Crystal record: Na2Ge2BiSbTe6 (Cm)

Na2Ge2BiSbTe6 was built from NaGeBiTe3 (P3m1; itself a constructed crystal) by replacing 50% of the Bi by Sb in an ordered pattern.

Method
We optimised the atoms and lattice with plane-wave PBEsol in GPAW, keeping the symmetry. We then ran the hybrid HSE06 (VASP) on the result. For comparison we relaxed it with the machine-learned potential PET-MAD-S 1.6.

Computing times, on virtual CPUs of a shared Intel Xeon server
Method | k-points | One run
PBEsol (GPAW) | 5×5×5 | 4 min on 8 CPUs
r2SCAN (VASP) | 5×5×5 | not given
TASK (VASP) | 5×5×5 | not given
HSE06 (VASP) | 3×3×3 | not given
PET-MAD-S 1.6 | n/a | under 1 s on 1 CPU
One run is the wall time to compute the 12-atom cell from scratch, at fixed geometry with those k-points, plus any analysis of its bands, orbitals and charges, which differs between methods.

Spin-orbit coupling is left out of the properties listed below, though the crystal holds Bi, Sb and Te.

Structure
data_Na2Ge2BiSbTe6
_symmetry_space_group_name_H-M 'Cm'
_symmetry_Int_Tables_number 8
_cell_length_a 23.43
_cell_length_b 4.282
_cell_length_c 7.435
_cell_angle_alpha 90
_cell_angle_beta 108.48
_cell_angle_gamma 90
loop_
_atom_site_label
_atom_site_fract_x
_atom_site_fract_y
_atom_site_fract_z
Na1 0.9981 0 0.9988
Na2 0.5011 0 0.5007
Ge1 0.8398 0 0.1751
Ge2 0.3413 0 0.6746
Te1 0.2569 0 0.2611
Te2 0.7578 0 0.7523
Te3 0.9072 0 0.5716
Te4 0.4059 0 0.0753
Te5 0.5913 0 0.9323
Te6 0.0932 0 0.4186
Sb1 0.6757 0 0.342
Bi1 0.1739 0 0.84

Properties
Property | Method and value
Band gap (eV) | PBEsol gives 0.73, HSE06 gives 1.21
Formation energy (eV/atom) | PBEsol gives −0.342, PET-MAD-S 1.6 gives −0.410
Volume per atom (Å³) | PBEsol gives 29.48, PET-MAD-S 1.6 gives 30.60
Bulk modulus (GPa) | PET-MAD-S 1.6 gives 32

In PBEsol the gap is indirect; the valence edge is mainly Te p.

Stability
At 0 K, PET-MAD-S 1.6 finds no imaginary vibration in a supercell of 24 atoms.